Relaxed structures from a DFT study of these cases:
- a 2-atom Ti cluster on α-cristobalite SiO2(101) with 4.9 single silanols per nm²
- a single Ti adatom on α-cristobalite SiO2(101) with 4.9 single silanols per nm²
- a 3-atom Ti cluster on α-cristobalite SiO2(101) with 4.9 single silanols per nm²
- a 4-atom Ti cluster on α-cristobalite SiO2(101) with 4.9 single silanols per nm²
- a 5-atom Ti cluster on α-cristobalite SiO2(101) with 4.9 single silanols per nm²
- a 6-atom Ti cluster on α-cristobalite SiO2(101) with 4.9 single silanols per nm²

They can include metastable forms and reference structures, such as a clean host or a free molecule. Learned potentials proposed many of the starting structures, and made any amorphous part.

A slab (H16O64Si32Ti3, net moment 2 μB), relaxed in r2SCAN+rVV10 with the first 40 atoms held:
115
Lattice="12.8567 0 0 -2.0524 12.6918 0 0 0 26.8" pbc="T T F"
H 7.08 2.814 2
H 3.353 5.987 2
H -0.375 9.16 2
H 8.755 12.333 2
H 1.73 0.184 2.474
H 10.859 3.357 2.474
H 7.132 6.53 2.474
H 3.405 9.703 2.474
O 5.86 1.102 3.332
O 2.133 4.275 3.332
O 11.262 7.448 3.332
O 7.535 10.621 3.332
Si 6.589 2.542 3.355
Si 2.862 5.715 3.355
Si -0.866 8.888 3.355
Si 8.264 12.061 3.355
Si 2.254 0.294 3.843
O 9.267 0.518 3.774
Si 11.383 3.467 3.843
O 5.539 3.691 3.774
Si 7.656 6.64 3.843
O 1.812 6.864 3.774
Si 3.929 9.813 3.843
O 10.941 10.037 3.774
O 0 2.816 3.898
O 9.129 5.989 3.898
O 5.402 9.162 3.898
O 1.675 12.335 3.898
Si 5.232 0.017 4.345
O 2.383 1.84 4.29
Si 1.505 3.19 4.345
O 11.512 5.013 4.29
Si 10.634 6.363 4.345
O 7.785 8.186 4.29
Si 6.907 9.536 4.345
O 4.058 11.359 4.29
O 7.806 2.578 4.414
O 4.078 5.75 4.414
O 0.351 8.923 4.414
O 9.48 12.096 4.414
Si 1.647 8.065 4.836
Si 10.778 11.241 4.841
Si 9.104 1.72 4.854
O 10.409 2.672 4.865
Si 5.371 4.89 4.853
O 6.681 5.841 4.866
O 2.954 9.016 4.866
O -0.772 12.189 4.868
O 5.297 0.635 5.833
O 1.497 3.849 5.825
O 10.732 6.964 5.842
O 6.958 10.136 5.849
O 5.12 4.324 6.343
O 1.405 7.455 6.302
O 10.556 10.664 6.334
O 8.915 1.145 6.351
O 9.381 5.211 7.245
Si 4.724 0.338 7.309
O 0.244 2.101 7.271
Si 0.952 3.571 7.321
Si 10.108 6.647 7.289
O 5.64 8.394 7.296
Si 6.368 9.833 7.319
O 1.915 11.602 7.282
O 9.024 7.823 7.589
O 3.671 1.496 7.686
O 5.333 10.994 7.724
O 7.2 3.822 7.848
Si 5.714 4.439 7.845
O -0.058 4.712 7.832
Si 2.006 7.604 7.783
Si -1.676 10.804 7.814
Si 9.463 1.296 7.869
O 3.479 6.943 7.853
O -0.207 10.157 7.88
O 10.959 0.698 7.985
O 2.17 9.157 8.22
Si 12.489 1.046 8.334
O 9.543 2.836 8.342
Si 8.689 4.208 8.326
O 5.829 5.979 8.331
Si 4.968 7.344 8.326
Si 1.312 10.522 8.315
O -1.597 12.342 8.294
O 5.911 0.349 8.402
O 2.19 3.562 8.36
O 7.573 9.827 8.422
O 11.223 6.731 8.48
Si 8.906 8.984 8.698
O 8.495 0.458 8.842
Si 3.454 2.663 8.786
O 1.02 6.843 8.805
O 10.226 9.914 8.797
Si 5.16 12.172 8.832
O 4.767 3.605 8.853
Si -0.383 5.714 9.121
O 12.562 1.723 9.823
H 11.638 3.53 9.839
O 8.586 4.94 9.774
O 5.006 8.086 9.778
O 1.403 11.185 9.797
O 11.363 4.462 9.942
H 0.588 1.817 10.208
O 3.057 2.012 10.223
O 8.991 8.255 10.187
H 9.427 4.929 10.259
O 5.005 11.553 10.313
H 8.399 7.509 10.359
H 4.696 10.645 10.381
H 3.497 1.193 10.473
H 4.492 7.699 10.498
Ti 11.202 7.723 10.495
H 1.176 10.596 10.531
Ti 0.804 7.149 10.83
Ti 11.937 5.494 11.585

A slab (H16O64Si32Ti3, net moment 2 μB), relaxed in r2SCAN+rVV10 with the first 40 atoms held:
115
Lattice="12.8567 0 0 -2.0524 12.6918 0 0 0 26.8" pbc="T T F"
H 7.08 2.814 2
H 3.353 5.987 2
H -0.375 9.16 2
H 8.755 12.333 2
H 1.73 0.184 2.474
H 10.859 3.357 2.474
H 7.132 6.53 2.474
H 3.405 9.703 2.474
O 5.86 1.102 3.332
O 2.133 4.275 3.332
O 11.262 7.448 3.332
O 7.535 10.621 3.332
Si 6.589 2.542 3.355
Si 2.862 5.715 3.355
Si -0.866 8.888 3.355
Si 8.264 12.061 3.355
Si 2.254 0.294 3.843
O 9.267 0.518 3.774
Si 11.383 3.467 3.843
O 5.539 3.691 3.774
Si 7.656 6.64 3.843
O 1.812 6.864 3.774
Si 3.929 9.813 3.843
O 10.941 10.037 3.774
O 0 2.816 3.898
O 9.129 5.989 3.898
O 5.402 9.162 3.898
O 1.675 12.335 3.898
Si 5.232 0.017 4.345
O 2.383 1.84 4.29
Si 1.505 3.19 4.345
O 11.512 5.013 4.29
Si 10.634 6.363 4.345
O 7.785 8.186 4.29
Si 6.907 9.536 4.345
O 4.058 11.359 4.29
O 7.806 2.578 4.414
O 4.078 5.75 4.414
O 0.351 8.923 4.414
O 9.48 12.096 4.414
Si 1.648 8.065 4.836
Si 10.783 11.242 4.844
Si 9.102 1.72 4.856
O 10.409 2.67 4.865
Si 5.37 4.89 4.854
O 6.681 5.84 4.866
O 2.955 9.016 4.864
O -0.773 12.196 4.865
O 5.292 0.672 5.814
O 1.491 3.848 5.824
O 10.711 6.951 5.85
O 6.956 10.126 5.853
O 5.111 4.325 6.342
O 1.403 7.468 6.306
O 10.613 10.662 6.345
O 8.9 1.145 6.355
O 1.865 11.615 7.176
Si 4.655 0.36 7.257
O 0.128 2.17 7.267
Si 0.901 3.609 7.31
O 9.326 5.237 7.28
Si 10.073 6.666 7.299
O 5.605 8.394 7.303
Si 6.338 9.83 7.311
O 3.597 1.51 7.635
O 9.011 7.872 7.579
O 5.302 11.006 7.681
O -0.066 4.797 7.787
Si 1.978 7.646 7.795
Si 9.405 1.299 7.887
O 7.157 3.827 7.889
Si 5.671 4.44 7.856
O 3.438 6.961 7.897
Si -1.689 10.858 7.85
O 10.898 0.702 8.042
O -0.215 10.251 8.058
O 2.178 9.209 8.184
Si 12.43 1.096 8.341
O 5.782 5.98 8.343
Si 4.934 7.353 8.35
Si 1.344 10.583 8.316
O -1.629 12.413 8.27
O 5.828 0.365 8.369
O 9.482 2.837 8.359
O 2.121 3.558 8.368
Si 8.647 4.223 8.36
O 7.519 9.837 8.441
O 11.174 6.752 8.501
Si 8.879 9.022 8.698
O 8.416 0.443 8.841
Si 3.39 2.655 8.764
O 4.703 3.596 8.838
O 0.95 6.945 8.813
O 10.164 9.994 8.8
Si 5.066 12.177 8.776
Si -0.409 5.743 9.117
O 12.535 1.762 9.832
H 11.654 3.527 9.8
O 8.544 4.945 9.81
O 5 8.097 9.8
O 1.553 11.26 9.782
O 11.351 4.451 9.894
H 2.448 11.215 10.147
H 0.571 1.858 10.195
O 3.003 1.962 10.184
O 8.952 8.283 10.183
O 4.681 11.508 10.21
H 9.384 4.973 10.298
H 3.362 1.087 10.365
H 8.335 7.557 10.352
H 5.087 10.661 10.423
H 4.421 7.751 10.496
Ti 11.13 7.653 10.557
Ti 0.767 7.14 10.853
Ti 11.946 5.44 11.56

A slab (H16O64Si32Ti3, net moment 4 μB), relaxed in r2SCAN+rVV10 with the first 40 atoms held:
115
Lattice="12.8567 0 0 -2.0524 12.6918 0 0 0 26.8" pbc="T T F"
H 7.08 2.814 2
H 3.353 5.987 2
H -0.375 9.16 2
H 8.755 12.333 2
H 1.73 0.184 2.474
H 10.859 3.357 2.474
H 7.132 6.53 2.474
H 3.405 9.703 2.474
O 5.86 1.102 3.332
O 2.133 4.275 3.332
O 11.262 7.448 3.332
O 7.535 10.621 3.332
Si 6.589 2.542 3.355
Si 2.862 5.715 3.355
Si -0.866 8.888 3.355
Si 8.264 12.061 3.355
Si 2.254 0.294 3.843
O 9.267 0.518 3.774
Si 11.383 3.467 3.843
O 5.539 3.691 3.774
Si 7.656 6.64 3.843
O 1.812 6.864 3.774
Si 3.929 9.813 3.843
O 10.941 10.037 3.774
O 0 2.816 3.898
O 9.129 5.989 3.898
O 5.402 9.162 3.898
O 1.675 12.335 3.898
Si 5.232 0.017 4.345
O 2.383 1.84 4.29
Si 1.505 3.19 4.345
O 11.512 5.013 4.29
Si 10.634 6.363 4.345
O 7.785 8.186 4.29
Si 6.907 9.536 4.345
O 4.058 11.359 4.29
O 7.806 2.578 4.414
O 4.078 5.75 4.414
O 0.351 8.923 4.414
O 9.48 12.096 4.414
Si 9.108 1.719 4.843
Si 5.379 4.892 4.847
O 10.406 2.679 4.864
O 6.681 5.847 4.868
Si 1.653 8.069 4.857
O 2.956 9.021 4.862
Si 10.776 11.238 4.853
O -0.774 12.19 4.865
O 5.229 0.703 5.791
O 1.528 3.812 5.836
O 10.672 6.974 5.835
O 6.884 10.183 5.831
O 8.928 1.118 6.323
O 10.556 10.665 6.346
O 5.213 4.299 6.351
O 1.486 7.526 6.37
Si 4.605 0.353 7.225
O 1.838 11.599 7.184
O 0.198 2.118 7.337
Si 0.945 3.553 7.319
O 9.232 5.33 7.305
Si 10.056 6.729 7.3
O 5.611 8.483 7.327
Si 6.32 9.957 7.333
O 3.528 1.491 7.626
O 9.046 7.933 7.643
O -0.074 4.74 7.705
Si 9.476 1.307 7.831
O 5.338 11.136 7.809
Si 5.735 4.439 7.87
Si 2.003 7.7 7.899
Si -1.733 10.817 7.855
O 10.937 0.653 8.012
O -0.258 10.174 7.952
O 7.206 3.769 8.112
O 3.483 7.08 8.077
O 9.627 2.881 8.194
O 5.828 0.416 8.271
O 5.805 5.984 8.317
Si 1.251 10.606 8.331
O -1.583 12.369 8.286
Si 12.457 1.041 8.396
O 2.171 3.582 8.386
Si 8.764 4.227 8.383
O 11.23 6.716 8.404
Si 5.025 7.414 8.395
O 2.121 9.249 8.354
O 7.557 9.969 8.378
O 8.384 0.64 8.819
Si 3.402 2.621 8.785
O 4.824 3.46 8.817
Si -0.285 5.902 8.824
Si 8.83 9.072 8.773
O 0.981 6.901 8.851
O 10.138 10.02 8.859
Si 5.04 12.233 9.042
Ti 6.588 1.88 9.785
O 1.396 11.318 9.789
O 12.493 1.644 9.898
O 8.94 4.872 9.863
O 5.183 8.059 9.888
H 0.964 12.17 9.928
H 4.671 10.101 10.106
O 3.144 1.949 10.229
H 6.084 8.089 10.24
O 8.443 8.381 10.197
H 0.486 1.841 10.305
O -0.436 5.299 10.313
O 4.705 11.065 10.261
H 8.918 7.583 10.449
H 11.624 4.796 10.502
H 8.475 4.351 10.56
H 3.995 1.778 10.762
Ti 6.152 0.063 11.458
Ti 6.666 2.297 12.172

A slab (H16O64Si32Ti3, net moment 2 μB), relaxed in r2SCAN+rVV10 with the first 40 atoms held:
115
Lattice="12.8567 0 0 -2.0524 12.6918 0 0 0 26.8" pbc="T T F"
H 7.08 2.814 2
H 3.353 5.987 2
H -0.375 9.16 2
H 8.755 12.333 2
H 1.73 0.184 2.474
H 10.859 3.357 2.474
H 7.132 6.53 2.474
H 3.405 9.703 2.474
O 5.86 1.102 3.332
O 2.133 4.275 3.332
O 11.262 7.448 3.332
O 7.535 10.621 3.332
Si 6.589 2.542 3.355
Si 2.862 5.715 3.355
Si -0.866 8.888 3.355
Si 8.264 12.061 3.355
Si 2.254 0.294 3.843
O 9.267 0.518 3.774
Si 11.383 3.467 3.843
O 5.539 3.691 3.774
Si 7.656 6.64 3.843
O 1.812 6.864 3.774
Si 3.929 9.813 3.843
O 10.941 10.037 3.774
O 0 2.816 3.898
O 9.129 5.989 3.898
O 5.402 9.162 3.898
O 1.675 12.335 3.898
Si 5.232 0.017 4.345
O 2.383 1.84 4.29
Si 1.505 3.19 4.345
O 11.512 5.013 4.29
Si 10.634 6.363 4.345
O 7.785 8.186 4.29
Si 6.907 9.536 4.345
O 4.058 11.359 4.29
O 7.806 2.578 4.414
O 4.078 5.75 4.414
O 0.351 8.923 4.414
O 9.48 12.096 4.414
Si 9.103 1.72 4.844
O 10.41 2.67 4.867
Si 5.377 4.891 4.856
O 6.682 5.844 4.867
Si 1.65 8.067 4.862
O 2.957 9.017 4.862
Si 10.776 11.236 4.853
O -0.777 12.192 4.867
O 5.235 0.682 5.806
O 1.551 3.808 5.836
O 10.69 7.009 5.82
O 6.922 10.18 5.827
O 8.881 1.139 6.333
O 10.54 10.666 6.344
O 5.194 4.325 6.367
O 1.477 7.517 6.373
O 9.386 5.23 7.214
O 5.625 8.397 7.237
O 1.888 11.597 7.246
Si 4.656 0.346 7.269
O 0.251 2.093 7.333
Si 0.981 3.536 7.317
Si 10.084 6.689 7.273
Si 6.345 9.847 7.292
O 3.611 1.509 7.691
O -0.064 4.703 7.695
O 9.008 7.825 7.659
Si 9.484 1.279 7.825
O 5.28 10.973 7.752
O 10.959 0.64 7.898
Si 5.769 4.474 7.873
Si 1.989 7.7 7.906
O -0.25 10.162 7.906
Si -1.731 10.776 7.851
O 7.262 3.895 8.013
O 3.474 7.08 8.078
O 5.931 0.416 8.267
Si 12.463 1.016 8.35
O 9.613 2.821 8.282
Si 8.805 4.217 8.342
O -1.628 12.319 8.338
O 2.19 3.587 8.397
O 5.815 6.011 8.356
O 11.257 6.737 8.382
Si 5.014 7.416 8.38
O 2.093 9.236 8.369
O 7.546 9.894 8.369
Si 1.235 10.62 8.395
Si 5.134 12.236 8.747
O 8.517 0.443 8.817
Si 3.452 2.669 8.81
Si -0.294 5.877 8.79
Si 8.828 8.995 8.766
O 10.136 9.941 8.829
O 4.828 3.581 8.871
O 0.988 6.851 8.857
O 12.537 1.727 9.816
O 8.969 4.914 9.806
O 5.192 8.149 9.828
O 1.246 11.361 9.793
H 9.851 4.859 10.196
O -0.675 5.218 10.23
H 6.09 8.14 10.19
O 8.443 8.335 10.205
O 3.375 2.088 10.304
H 4.733 10.661 10.292
O 4.875 11.621 10.277
H 8.816 7.47 10.405
H -0.198 4.425 10.491
H 12.33 1.192 10.586
Ti 3.58 0.171 10.957
Ti 5.359 2.313 11.007
Ti 5.903 0.16 11.766
H 2.207 12.479 12.625
H 6.01 1.832 12.66

A slab (H16O64Si32Ti3, net moment 2 μB), relaxed in PBEsol with the first 40 atoms held:
115
Lattice="12.8567 0 0 -2.0524 12.6918 0 0 0 26.8" pbc="T T F"
H 7.08 2.814 2
H 3.353 5.987 2
H -0.375 9.16 2
H 8.755 12.333 2
H 1.73 0.184 2.474
H 10.859 3.357 2.474
H 7.132 6.53 2.474
H 3.405 9.703 2.474
O 5.86 1.102 3.332
O 2.133 4.275 3.332
O 11.262 7.448 3.332
O 7.535 10.621 3.332
Si 6.589 2.542 3.355
Si 2.862 5.715 3.355
Si -0.866 8.888 3.355
Si 8.264 12.061 3.355
Si 2.254 0.294 3.843
O 9.267 0.518 3.774
Si 11.383 3.467 3.843
O 5.539 3.691 3.774
Si 7.656 6.64 3.843
O 1.812 6.864 3.774
Si 3.929 9.813 3.843
O 10.941 10.037 3.774
O 0 2.816 3.898
O 9.129 5.989 3.898
O 5.402 9.162 3.898
O 1.675 12.335 3.898
Si 5.232 0.017 4.345
O 2.383 1.84 4.29
Si 1.505 3.19 4.345
O 11.512 5.013 4.29
Si 10.634 6.363 4.345
O 7.785 8.186 4.29
Si 6.907 9.536 4.345
O 4.058 11.359 4.29
O 7.806 2.578 4.414
O 4.078 5.75 4.414
O 0.351 8.923 4.414
O 9.48 12.096 4.414
Si 1.649 8.065 4.847
Si 9.108 1.718 4.868
O 10.415 2.673 4.88
Si 5.374 4.89 4.869
O 6.687 5.843 4.882
O 2.961 9.017 4.884
Si 10.779 11.24 4.853
O -0.764 12.187 4.884
O 1.494 3.853 5.832
O 5.293 0.609 5.854
O 10.75 6.955 5.855
O 6.97 10.128 5.86
O 1.392 7.471 6.326
O 8.925 1.152 6.379
O 5.133 4.34 6.378
O 10.524 10.678 6.353
O 9.366 5.208 7.248
Si 4.735 0.326 7.347
O 0.246 2.085 7.273
Si 0.943 3.566 7.333
Si 10.116 6.64 7.306
O 5.646 8.395 7.333
Si 6.388 9.834 7.342
O 1.931 11.585 7.377
O 9.038 7.834 7.591
O 3.672 1.491 7.704
O 5.351 11.007 7.732
Si 2.003 7.608 7.811
O -0.223 10.139 7.849
Si -1.691 10.81 7.836
Si 9.465 1.311 7.908
O 7.194 3.834 7.939
Si 5.703 4.45 7.899
O -0.085 4.694 7.854
O 3.482 6.947 7.853
O 10.963 0.704 8.051
O 2.155 9.148 8.311
O -1.582 12.346 8.34
O 5.927 0.368 8.443
Si 12.503 1.057 8.377
O 9.547 2.852 8.391
O 2.185 3.573 8.378
Si 8.698 4.233 8.379
O 5.815 5.987 8.42
Si 4.957 7.361 8.372
Si 1.267 10.509 8.386
O 11.218 6.707 8.527
O 7.58 9.825 8.466
Si 8.92 8.97 8.735
Si 3.438 2.653 8.812
O 1.041 6.808 8.841
O 10.216 9.939 8.846
O 8.503 0.467 8.895
O 4.751 3.604 8.907
Si 5.171 12.167 8.866
Si -0.371 5.678 9.179
O 8.664 5 9.822
O 4.959 8.12 9.827
O -0.238 1.761 9.862
O 1.251 11.141 9.892
H 11.734 3.485 9.975
O 11.39 4.417 10.035
H 0.678 1.851 10.203
O 3.006 1.986 10.245
O 8.999 8.193 10.208
H 9.556 4.974 10.252
H 8.5 7.348 10.282
O 4.987 11.51 10.336
H 3.379 1.108 10.439
H 4.852 10.545 10.352
Ti 11.204 7.617 10.506
H 0.832 10.539 10.549
H 4.52 7.652 10.559
Ti 0.782 7.223 10.793
Ti -0.89 5.554 11.593

A slab (H16O64Si32Ti3, net moment 2 μB), relaxed in rev-vdW-DF2 with the first 40 atoms held:
115
Lattice="12.8567 0 0 -2.0524 12.6918 0 0 0 26.8" pbc="T T F"
H 7.08 2.814 2
H 3.353 5.987 2
H -0.375 9.16 2
H 8.755 12.333 2
H 1.73 0.184 2.474
H 10.859 3.357 2.474
H 7.132 6.53 2.474
H 3.405 9.703 2.474
O 5.86 1.102 3.332
O 2.133 4.275 3.332
O 11.262 7.448 3.332
O 7.535 10.621 3.332
Si 6.589 2.542 3.355
Si 2.862 5.715 3.355
Si -0.866 8.888 3.355
Si 8.264 12.061 3.355
Si 2.254 0.294 3.843
O 9.267 0.518 3.774
Si 11.383 3.467 3.843
O 5.539 3.691 3.774
Si 7.656 6.64 3.843
O 1.812 6.864 3.774
Si 3.929 9.813 3.843
O 10.941 10.037 3.774
O 0 2.816 3.898
O 9.129 5.989 3.898
O 5.402 9.162 3.898
O 1.675 12.335 3.898
Si 5.232 0.017 4.345
O 2.383 1.84 4.29
Si 1.505 3.19 4.345
O 11.512 5.013 4.29
Si 10.634 6.363 4.345
O 7.785 8.186 4.29
Si 6.907 9.536 4.345
O 4.058 11.359 4.29
O 7.806 2.578 4.414
O 4.078 5.75 4.414
O 0.351 8.923 4.414
O 9.48 12.096 4.414
Si 9.106 1.715 4.873
O 10.417 2.673 4.891
Si 5.372 4.886 4.872
O 6.688 5.843 4.893
Si 1.647 8.061 4.855
O 2.962 9.017 4.893
Si 10.778 11.238 4.858
O -0.763 12.188 4.894
O 5.299 0.634 5.847
O 1.497 3.861 5.834
O 10.743 6.96 5.86
O 6.962 10.147 5.858
O 1.391 7.449 6.33
O 8.912 1.12 6.374
O 5.111 4.307 6.368
O 10.527 10.652 6.352
Si 4.726 0.34 7.335
O 0.239 2.095 7.283
Si 0.941 3.577 7.337
O 9.373 5.208 7.27
Si 10.114 6.65 7.32
O 5.652 8.389 7.32
Si 6.373 9.844 7.338
O 1.935 11.585 7.334
O 9.025 7.839 7.615
O 3.646 1.494 7.7
O 5.314 11 7.738
O -0.091 4.712 7.848
O 3.501 6.911 7.849
Si 2.023 7.589 7.811
O -0.203 10.103 7.845
Si -1.669 10.789 7.83
Si 9.479 1.274 7.897
O 7.208 3.771 7.874
Si 5.722 4.413 7.877
O 10.976 0.648 8.014
O 2.2 9.143 8.277
O -1.537 12.336 8.307
O 5.913 0.384 8.443
Si 12.511 1.028 8.364
O 9.585 2.825 8.36
O 2.181 3.586 8.392
Si 8.699 4.188 8.361
O 5.864 5.96 8.372
Si 4.987 7.327 8.352
Si 1.298 10.497 8.353
O 11.218 6.726 8.544
O 7.571 9.854 8.461
Si 8.909 8.995 8.745
Si 3.435 2.657 8.819
O 8.507 0.45 8.897
O 4.767 3.591 8.906
O 1.053 6.824 8.862
O 10.227 9.941 8.852
Si 5.153 12.172 8.87
Si -0.371 5.688 9.184
O 8.594 4.908 9.827
O 5.005 8.065 9.824
O -0.267 1.701 9.868
O 1.301 11.145 9.858
H 11.668 3.494 9.966
O 11.35 4.43 10.031
H 0.631 1.78 10.248
O 8.974 8.247 10.238
O 3.015 1.991 10.259
H 9.46 4.891 10.294
H 8.39 7.47 10.37
H 4.759 10.58 10.393
O 4.967 11.53 10.352
H 3.434 1.143 10.489
H 0.888 10.569 10.539
H 4.611 7.575 10.565
Ti 11.208 7.631 10.572
Ti 0.8 7.207 10.844
Ti -0.896 5.536 11.623

A slab (H16O64Si32Ti3, net moment 4 μB), relaxed in PBEsol with the first 40 atoms held:
115
Lattice="12.8567 0 0 -2.0524 12.6918 0 0 0 26.8" pbc="T T F"
H 7.08 2.814 2
H 3.353 5.987 2
H -0.375 9.16 2
H 8.755 12.333 2
H 1.73 0.184 2.474
H 10.859 3.357 2.474
H 7.132 6.53 2.474
H 3.405 9.703 2.474
O 5.86 1.102 3.332
O 2.133 4.275 3.332
O 11.262 7.448 3.332
O 7.535 10.621 3.332
Si 6.589 2.542 3.355
Si 2.862 5.715 3.355
Si -0.866 8.888 3.355
Si 8.264 12.061 3.355
Si 2.254 0.294 3.843
O 9.267 0.518 3.774
Si 11.383 3.467 3.843
O 5.539 3.691 3.774
Si 7.656 6.64 3.843
O 1.812 6.864 3.774
Si 3.929 9.813 3.843
O 10.941 10.037 3.774
O 0 2.816 3.898
O 9.129 5.989 3.898
O 5.402 9.162 3.898
O 1.675 12.335 3.898
Si 5.232 0.017 4.345
O 2.383 1.84 4.29
Si 1.505 3.19 4.345
O 11.512 5.013 4.29
Si 10.634 6.363 4.345
O 7.785 8.186 4.29
Si 6.907 9.536 4.345
O 4.058 11.359 4.29
O 7.806 2.578 4.414
O 4.078 5.75 4.414
O 0.351 8.923 4.414
O 9.48 12.096 4.414
Si 9.11 1.717 4.857
O 10.412 2.68 4.881
Si 5.38 4.891 4.859
O 6.688 5.846 4.885
Si 1.657 8.068 4.873
O 2.963 9.023 4.878
Si 10.778 11.236 4.868
O -0.769 12.191 4.882
O 5.238 0.707 5.796
O 6.885 10.193 5.835
O 1.529 3.795 5.856
O 10.673 6.96 5.85
O 8.928 1.121 6.35
O 5.186 4.315 6.373
O 1.507 7.543 6.405
O 10.556 10.669 6.374
Si 4.607 0.36 7.235
O 1.822 11.608 7.199
Si 10.07 6.734 7.332
O 5.625 8.475 7.33
Si 6.323 9.959 7.341
O 0.174 2.129 7.39
Si 0.953 3.553 7.355
O 9.235 5.341 7.384
O 3.531 1.509 7.625
O -0.052 4.764 7.734
O 9.055 7.95 7.656
O 5.324 11.132 7.822
Si 9.468 1.319 7.868
Si 5.729 4.449 7.892
Si 2.014 7.733 7.946
Si -1.739 10.826 7.895
O -0.262 10.175 8.006
O 10.922 0.641 8.071
O 7.202 3.764 8.092
O 9.64 2.891 8.24
O 3.498 7.116 8.166
O 5.838 0.423 8.283
O -1.582 12.38 8.334
O 2.175 3.576 8.441
Si 8.746 4.224 8.447
O 5.811 5.99 8.372
O 11.248 6.745 8.44
Si 5.053 7.439 8.448
O 2.128 9.284 8.414
O 7.562 10.001 8.391
Si 1.245 10.64 8.383
Si 12.443 1.048 8.46
Si 3.415 2.606 8.825
Si 8.823 9.081 8.797
O 8.365 0.661 8.872
O 4.836 3.464 8.866
Si -0.269 5.919 8.866
O 0.996 6.927 8.908
O 10.135 10.028 8.916
Si 5.044 12.222 9.064
Ti 6.568 1.862 9.809
O 1.401 11.376 9.834
O 5.291 8.12 9.926
H 1.048 12.284 9.934
O 12.479 1.635 9.975
O 8.865 4.824 9.958
H 6.233 8.142 10.21
O 8.378 8.375 10.211
H 4.842 10.095 10.209
O 3.202 1.887 10.262
O 4.818 11.081 10.332
H 0.49 1.813 10.377
O -0.425 5.32 10.365
H 8.824 7.542 10.446
H 8.39 4.221 10.607
H 11.62 4.819 10.553
H 4.096 1.764 10.799
Ti 6.116 0.073 11.436
Ti 6.608 2.252 12.171

A slab (H16O64Si32Ti3, net moment 4 μB), relaxed in rev-vdW-DF2 with the first 40 atoms held:
115
Lattice="12.8567 0 0 -2.0524 12.6918 0 0 0 26.8" pbc="T T F"
H 7.08 2.814 2
H 3.353 5.987 2
H -0.375 9.16 2
H 8.755 12.333 2
H 1.73 0.184 2.474
H 10.859 3.357 2.474
H 7.132 6.53 2.474
H 3.405 9.703 2.474
O 5.86 1.102 3.332
O 2.133 4.275 3.332
O 11.262 7.448 3.332
O 7.535 10.621 3.332
Si 6.589 2.542 3.355
Si 2.862 5.715 3.355
Si -0.866 8.888 3.355
Si 8.264 12.061 3.355
Si 2.254 0.294 3.843
O 9.267 0.518 3.774
Si 11.383 3.467 3.843
O 5.539 3.691 3.774
Si 7.656 6.64 3.843
O 1.812 6.864 3.774
Si 3.929 9.813 3.843
O 10.941 10.037 3.774
O 0 2.816 3.898
O 9.129 5.989 3.898
O 5.402 9.162 3.898
O 1.675 12.335 3.898
Si 5.232 0.017 4.345
O 2.383 1.84 4.29
Si 1.505 3.19 4.345
O 11.512 5.013 4.29
Si 10.634 6.363 4.345
O 7.785 8.186 4.29
Si 6.907 9.536 4.345
O 4.058 11.359 4.29
O 7.806 2.578 4.414
O 4.078 5.75 4.414
O 0.351 8.923 4.414
O 9.48 12.096 4.414
Si 9.108 1.714 4.864
O 10.414 2.679 4.891
Si 5.379 4.889 4.865
O 6.689 5.846 4.895
Si 1.654 8.064 4.877
O 2.964 9.022 4.889
Si 10.777 11.234 4.872
O -0.766 12.191 4.892
O 5.238 0.707 5.803
O 1.529 3.817 5.849
O 10.68 6.984 5.845
O 6.89 10.196 5.839
O 8.914 1.098 6.35
O 5.185 4.29 6.374
O 1.483 7.51 6.398
O 10.544 10.652 6.373
O 1.842 11.599 7.216
Si 4.614 0.363 7.251
Si 0.946 3.559 7.344
O 9.255 5.323 7.338
Si 10.064 6.739 7.321
O 5.619 8.472 7.337
Si 6.32 9.96 7.345
O 0.207 2.11 7.371
O 3.526 1.508 7.648
O -0.09 4.746 7.73
O 9.027 7.938 7.657
O 5.31 11.132 7.819
Si 9.488 1.285 7.862
Si 5.751 4.429 7.889
Si 2.02 7.686 7.933
Si -1.722 10.796 7.886
O 10.951 0.605 8.027
O -0.245 10.128 7.965
O 7.226 3.739 8.088
O 3.503 7.044 8.111
O 9.672 2.865 8.223
O 5.837 0.437 8.314
O -1.542 12.354 8.326
Si 12.47 1.021 8.437
O 2.176 3.61 8.425
Si 8.779 4.206 8.411
O 5.855 5.979 8.351
O 11.237 6.755 8.441
Si 5.049 7.405 8.429
O 2.161 9.243 8.389
O 7.556 9.998 8.408
Si 1.261 10.592 8.368
Si 3.407 2.632 8.828
Si 8.82 9.073 8.808
O 8.403 0.63 8.888
O 4.844 3.468 8.88
Si -0.288 5.907 8.869
O 0.999 6.894 8.91
O 10.148 10.008 8.914
Si 5.049 12.218 9.079
O 1.384 11.295 9.844
Ti 6.588 1.865 9.877
O 8.923 4.83 9.918
O 5.22 8.062 9.929
O 12.479 1.618 9.953
H 0.95 12.159 9.977
O 8.402 8.368 10.233
H 4.77 10.079 10.201
O 3.145 1.944 10.279
H 6.136 8.07 10.275
O 4.787 11.06 10.333
H 0.478 1.806 10.377
O -0.455 5.298 10.366
H 11.584 4.804 10.549
H 8.877 7.557 10.485
H 8.473 4.255 10.6
H 3.995 1.796 10.835
Ti 6.147 0.066 11.5
Ti 6.67 2.26 12.246
